Relaxed surfaces of Ni (Fm-3m)

Miller indices refer to the conventional cell with roughly a = 3.5 Å. A slab's termination, or an adsorbate's site, needn't be the most stable one. Unless it was free, the lattice is the bulk crystal's, which may come from another functional.

A (111) slab with S added as an adsorbate (Ni35S, net moment 23.2 μB), relaxed in RPBE with the first 21 atoms held:
36
Lattice="-1.2562 6.5272 0 -6.2808 2.1757 0 0 0 22.1853" pbc="T T F"
Ni 0 0 5.766
Ni -3.769 2.176 5.766
Ni -1.256 2.176 5.766
Ni -5.025 4.351 5.766
Ni -2.512 4.351 5.766
Ni -6.281 6.527 5.766
Ni -3.769 6.527 5.766
Ni -2.512 1.45 7.791
Ni -6.281 3.626 7.791
Ni -3.769 3.626 7.791
Ni -1.256 3.626 7.791
Ni -5.025 5.802 7.791
Ni -2.512 5.802 7.791
Ni -6.281 7.978 7.791
Ni -1.256 0.725 9.843
Ni -5.025 2.901 9.843
Ni -2.512 2.901 9.843
Ni -6.281 5.077 9.843
Ni -3.769 5.077 9.843
Ni -1.256 5.077 9.843
Ni -5.025 7.252 9.843
Ni -3.772 2.183 11.892
Ni -1.256 2.176 11.887
Ni -5.023 4.354 11.893
Ni -2.516 4.351 11.893
Ni -6.273 6.526 11.892
Ni -3.767 6.524 11.893
Ni -1.261 6.521 11.892
Ni -2.513 1.469 13.903
Ni -6.296 3.616 13.903
Ni -1.24 3.618 13.903
Ni -6.281 7.978 13.884
Ni -3.767 3.583 13.98
Ni -5.063 5.822 13.98
Ni -2.476 5.825 13.98
S -3.769 5.077 15.536

A (111) slab with S added as an adsorbate (Ni35S, net moment 23.3 μB), relaxed in RPBE with the first 21 atoms held:
36
Lattice="-1.2562 6.5272 0 -6.2808 2.1757 0 0 0 22.1853" pbc="T T F"
Ni 0 0 5.766
Ni -3.769 2.176 5.766
Ni -1.256 2.176 5.766
Ni -5.025 4.351 5.766
Ni -2.512 4.351 5.766
Ni -6.281 6.527 5.766
Ni -3.769 6.527 5.766
Ni -2.512 1.45 7.791
Ni -6.281 3.626 7.791
Ni -3.769 3.626 7.791
Ni -1.256 3.626 7.791
Ni -5.025 5.802 7.791
Ni -2.512 5.802 7.791
Ni -6.281 7.978 7.791
Ni -1.256 0.725 9.843
Ni -5.025 2.901 9.843
Ni -2.512 2.901 9.843
Ni -6.281 5.077 9.843
Ni -3.769 5.077 9.843
Ni -1.256 5.077 9.843
Ni -5.025 7.252 9.843
Ni 0 0 11.889
Ni -3.768 2.167 11.893
Ni -1.248 2.18 11.893
Ni -5.035 4.349 11.891
Ni -2.52 4.356 11.893
Ni -6.278 6.538 11.891
Ni -3.761 6.52 11.891
Ni -2.523 1.457 13.896
Ni -3.757 3.633 13.896
Ni -1.256 3.613 13.896
Ni -5.025 5.802 13.889
Ni -6.283 3.666 13.995
Ni -2.546 5.78 13.995
Ni -6.245 7.96 13.995
S 0 0 15.559
